Relaxed surfaces of YAu2 (I4/mmm)

Miller indices refer to the conventional cell with roughly a = 3.7 Å, c = 9.0 Å. A slab's termination, or an adsorbate's site, needn't be the most stable one. Unless it was free, the lattice is the bulk crystal's, which may come from another functional.

A (001) slab (4 Au and 2 Y atoms), relaxed in r2SCAN:
6
Lattice="3.7271 0 0 0 3.7271 0 0 0 22.7877" pbc="T T F"
Au 0 0 7.665
Y 1.864 1.864 9.079
Au 0 0 10.671
Au 1.864 1.864 12.116
Y 0 0 13.709
Au 1.864 1.864 15.122

A (001) slab with H added as an adsorbate (16 Au, 1 H and 8 Y atoms), relaxed in r2SCAN with the first 12 atoms held:
25
Lattice="7.4543 0 0 0 7.4543 0 0 0 22.7877" pbc="T T F"
Au 0 0 6.415
Au 3.727 0 6.415
Au 0 3.727 6.415
Au 3.727 3.727 6.415
Y 1.864 1.864 7.829
Y 5.591 1.864 7.829
Y 1.864 5.591 7.829
Y 5.591 5.591 7.829
Au 0 0 9.421
Au 3.727 0 9.421
Au 0 3.727 9.421
Au 3.727 3.727 9.421
Au 1.864 1.83 10.865
Au 5.591 1.82 10.861
Au 1.864 5.625 10.865
Au 5.591 5.634 10.861
Y 3.731 3.727 12.417
Y 7.451 3.727 12.417
Y 0.015 0 12.523
Y 3.713 0 12.523
Au 1.864 1.938 13.846
Au 1.864 5.516 13.846
Au 5.591 1.908 13.875
Au 5.591 5.546 13.875
H 1.864 0 14.205

A (001) slab with H added as an adsorbate (16 Au, 1 H and 8 Y atoms), relaxed in r2SCAN with the first 12 atoms held:
25
Lattice="7.4543 0 0 0 7.4543 0 0 0 22.7877" pbc="T T F"
Au 0 0 6.415
Au 3.727 0 6.415
Au 0 3.727 6.415
Au 3.727 3.727 6.415
Y 1.864 1.864 7.829
Y 5.591 1.864 7.829
Y 1.864 5.591 7.829
Y 5.591 5.591 7.829
Au 0 0 9.421
Au 3.727 0 9.421
Au 0 3.727 9.421
Au 3.727 3.727 9.421
Au 5.63 1.842 10.865
Au 1.851 1.851 10.867
Au 1.842 5.63 10.865
Au 5.618 5.618 10.859
Y 3.749 0.008 12.449
Y 0.008 3.749 12.449
Y 3.754 3.754 12.406
Y 7.444 7.444 12.567
Au 1.869 1.869 13.81
Au 5.495 1.933 13.885
Au 1.933 5.495 13.885
Au 5.536 5.536 13.919
H 0.768 0.768 14.613

A (001) slab with H added as an adsorbate (16 Au, 1 H and 8 Y atoms), relaxed in r2SCAN with the first 12 atoms held:
25
Lattice="7.4543 0 0 0 7.4543 0 0 0 22.7877" pbc="T T F"
Au 0 0 6.415
Au 3.727 0 6.415
Au 0 3.727 6.415
Au 3.727 3.727 6.415
Y 1.864 1.864 7.829
Y 5.591 1.864 7.829
Y 1.864 5.591 7.829
Y 5.591 5.591 7.829
Au 0 0 9.421
Au 3.727 0 9.421
Au 0 3.727 9.421
Au 3.727 3.727 9.421
Au 1.864 1.864 10.938
Au 5.591 1.864 10.851
Au 1.864 5.591 10.851
Au 5.591 5.591 10.854
Y 3.745 3.745 12.448
Y 7.436 3.745 12.448
Y 3.745 7.436 12.448
Y 7.436 7.436 12.448
Au 1.864 1.864 13.785
Au 5.591 1.864 13.87
Au 1.864 5.591 13.87
Au 5.591 5.591 13.929
H 1.864 1.864 15.397

A (001) slab with S added as an adsorbate (16 Au, 1 S and 8 Y atoms), relaxed in r2SCAN with the first 12 atoms held:
25
Lattice="7.4543 0 0 0 7.4543 0 0 0 22.7877" pbc="T T F"
Au 0 0 6.415
Au 3.727 0 6.415
Au 0 3.727 6.415
Au 3.727 3.727 6.415
Y 1.864 1.864 7.829
Y 5.591 1.864 7.829
Y 1.864 5.591 7.829
Y 5.591 5.591 7.829
Au 0 0 9.421
Au 3.727 0 9.421
Au 0 3.727 9.421
Au 3.727 3.727 9.421
Au 1.772 1.864 10.867
Au 5.682 1.864 10.867
Au 1.769 5.591 10.95
Au 5.686 5.591 10.95
Y 3.727 0.01 12.31
Y 3.727 3.717 12.31
Y 0 3.766 12.65
Y 0 7.416 12.65
Au 2.093 1.864 13.893
Au 5.361 1.864 13.893
Au 2.404 5.591 14.141
Au 5.05 5.591 14.141
S 0 5.591 14.622

A (001) slab with S added as an adsorbate (16 Au, 1 S and 8 Y atoms), relaxed in r2SCAN with the first 12 atoms held:
25
Lattice="7.4543 0 0 0 7.4543 0 0 0 22.7877" pbc="T T F"
Au 0 0 6.415
Au 3.727 0 6.415
Au 0 3.727 6.415
Au 3.727 3.727 6.415
Y 1.864 1.864 7.829
Y 5.591 1.864 7.829
Y 1.864 5.591 7.829
Y 5.591 5.591 7.829
Au 0 0 9.421
Au 3.727 0 9.421
Au 0 3.727 9.421
Au 3.727 3.727 9.421
Au 1.878 1.878 10.854
Au 5.576 1.878 10.854
Au 1.878 5.576 10.854
Au 5.576 5.576 10.854
Y 0 0 12.377
Y 3.727 0 12.436
Y 0 3.727 12.436
Y 3.727 3.727 12.563
Au 1.83 1.83 13.873
Au 5.624 1.83 13.873
Au 1.83 5.624 13.873
Au 5.624 5.624 13.873
S 0 0 14.964

A (001) slab (16 Au and 8 Y atoms), relaxed in r2SCAN with the first 12 atoms held:
24
Lattice="7.4543 0 0 0 7.4543 0 0 0 22.7877" pbc="T T F"
Au 0 0 6.415
Au 3.727 0 6.415
Au 0 3.727 6.415
Au 3.727 3.727 6.415
Y 1.864 1.864 7.829
Y 5.591 1.864 7.829
Y 1.864 5.591 7.829
Y 5.591 5.591 7.829
Au 0 0 9.421
Au 3.727 0 9.421
Au 0 3.727 9.421
Au 3.727 3.727 9.421
Au 1.867 1.864 10.871
Au 5.587 1.864 10.871
Au 1.868 5.591 10.87
Au 5.586 5.591 10.87
Y 0 0 12.461
Y 3.727 0.001 12.47
Y 0 3.727 12.461
Y 3.727 3.727 12.47
Au 1.857 1.864 13.887
Au 5.597 1.864 13.887
Au 1.857 5.591 13.885
Au 5.598 5.591 13.885
